Relaxed crystal structures

K3InF6 (R-3), relaxed in r2SCAN:
{"group": "R-3", "cell": {"a": 6.434, "c": 15.059}, "sites": [["K", "3a", 0, 0, 0], ["K", "6c", 0, 0, 0.2662], ["In", "3b", 0, 0, 0.5], ["F", "18f", 0.0439, 0.2813, 0.5811]]}

LiAlF4 (Cmc21), relaxed in r2SCAN:
{"group": "Cmc2_1", "cell": {"a": 3.565, "b": 14.44, "c": 5.051}, "sites": [["Li", "4a", 0.5, 0.2879, 0.44], ["Al", "4a", 0, 0.4114, -0.0257], ["F", "4a", 0, 0.33, 0.7106], ["F", "4a", 0, 0.3145, 0.1987], ["F", "4a", 0, 0.4903, 0.2543], ["F", "4a", 0.5, 0.4136, -0.0192]]}

KInF4 (Cmc21), relaxed in r2SCAN:
{"group": "Cmc2_1", "cell": {"a": 4.2, "b": 16.477, "c": 6.009}, "sites": [["K", "4a", 0.5, 0.318, 0.46], ["In", "4a", 0, 0.415, -0.006], ["F", "4a", 0, 0.341, 0.724], ["F", "4a", 0, 0.3153, 0.1956], ["F", "4a", 0, 0.4812, 0.2957], ["F", "4a", 0.5, 0.4207, 0.0094]]}

InSbF6 (R-3), relaxed in r2SCAN:
{"group": "R-3", "cell": {"a": 5.49, "c": 15.124}, "sites": [["In", "3a", 0, 0, 0], ["Sb", "3b", 0, 0, 0.5], ["F", "18f", 0.0101, 0.3783, 0.7476]]}

KAlF4 (Amm2), relaxed in r2SCAN:
{"group": "Amm2", "cell": {"a": 3.667, "b": 3.677, "c": 12.304}, "sites": [["Al", "2a", 0, 0, 0], ["K", "2b", 0.5, 0, 0.7109], ["F", "2b", 0.5, 0, 0.0056], ["F", "2a", 0, 0, 0.5063], ["F", "2a", 0, 0, 0.1454], ["F", "2a", 0, 0, 0.8592]]}

CsInF4 (Amm2), relaxed in PBEsol:
{"group": "Amm2", "cell": {"a": 4.225, "b": 4.236, "c": 13.66}, "sites": [["In", "2a", 0, 0, 0], ["Cs", "2b", 0.5, 0, 0.7057], ["F", "2b", 0.5, 0, 0.0101], ["F", "2a", 0, 0, 0.5118], ["F", "2a", 0, 0, 0.1496], ["F", "2a", 0, 0, 0.8536]]}

Al(HF2)F2 (Cccm), relaxed in r2SCAN:
{"group": "Cccm", "cell": {"a": 4.986, "b": 9.597, "c": 5.129}, "sites": [["Al", "4e", 0.25, 0.25, 0], ["H", "4c", 0, 0, 0], ["F", "8h", 0, 0.2736, 0.25], ["F", "8l", 0.19, 0.0646, 0]]}

RbAlF4 (Amm2), relaxed in r2SCAN:
{"group": "Amm2", "cell": {"a": 3.708, "b": 3.698, "c": 12.95}, "sites": [["Al", "2a", 0, 0, 0], ["Rb", "2b", 0.5, 0, 0.7135], ["F", "2b", 0.5, 0, 0.0052], ["F", "2a", 0, 0, 0.5058], ["F", "2a", 0, 0, 0.1379], ["F", "2a", 0, 0, 0.8663]]}

NaInF4 (Cmc21), relaxed in PBE:
{"group": "Cmc2_1", "cell": {"a": 4.184, "b": 16.67, "c": 5.689}, "sites": [["Na", "4a", 0.5, 0.2967, 0.42], ["In", "4a", 0, 0.4093, -0.035], ["F", "4a", 0, 0.3298, 0.6871], ["F", "4a", 0, 0.3096, 0.1874], ["F", "4a", 0, 0.4846, 0.2669], ["F", "4a", 0.5, 0.4089, -0.0095]]}

K2InAlF8 (P1), relaxed in r2SCAN:
{"group": "P1", "cell": {"a": 5.42, "b": 5.398, "c": 6.623, "alpha": 77.99, "beta": 102.23, "gamma": 90.35}, "sites": [["Al", "1a", 0, 0, 0], ["In", "1a", 0.4953, 0.5045, -0.0131], ["K", "1a", 0.0994, 0.3844, 0.4132], ["K", "1a", 0.6171, 0.9, 0.4162], ["F", "1a", 0.174, 0.2901, 0.012], ["F", "1a", 0.7092, 0.1714, 0.0044], ["F", "1a", 0.8301, 0.7054, 0.0073], ["F", "1a", 0.2964, 0.8241, 0.0193], ["F", "1a", 0.0652, 0.93, 0.2837], ["F", "1a", 0.9372, 0.0677, 0.7237], ["F", "1a", 0.5834, 0.4178, 0.3101], ["F", "1a", 0.4082, 0.5907, 0.6724]]}

Na3AlF6 (R3), relaxed in PBEsol:
{"group": "R3", "cell": {"a": 5.491, "c": 13.986}, "sites": [["Al", "3a", 0, 0, 0], ["Na", "3a", 0, 0, 0.5065], ["Na", "3a", 0, 0, 0.2853], ["Na", "3a", 0, 0, 0.7807], ["F", "9b", 0.052, 0.2988, 0.0713], ["F", "9b", 0.9587, 0.7156, 0.9215]]}
